Relaxed structures from a DFT study of gaseous AsF2; name: arsenic difluoride

They can include metastable forms and fragments. An ion may have rearranged or come apart. Learned potentials proposed many of the starting structures.

The neutral form of AsF2 (1 As and 2 F atoms, doublet), relaxed in ωB97X-D3(BJ):
3
pbc="F F F"
As -0.324 0.429 -0.55
F -0.779 0.124 1.093
F 1.103 -0.553 -0.543

The cation of AsF2 (1 As and 2 F atoms, charge +1, singlet), relaxed in ωB97X-D3(BJ):
3
pbc="F F F"
As -0.308 0.387 -0.525
F -0.771 0.131 1.045
F 1.079 -0.519 -0.521

The anion of AsF2 (1 As and 2 F atoms, charge -1, singlet), relaxed in ωB97X-D3(BJ):
3
pbc="F F F"
As -0.326 0.481 -0.587
F -0.805 0.133 1.136
F 1.131 -0.614 -0.549
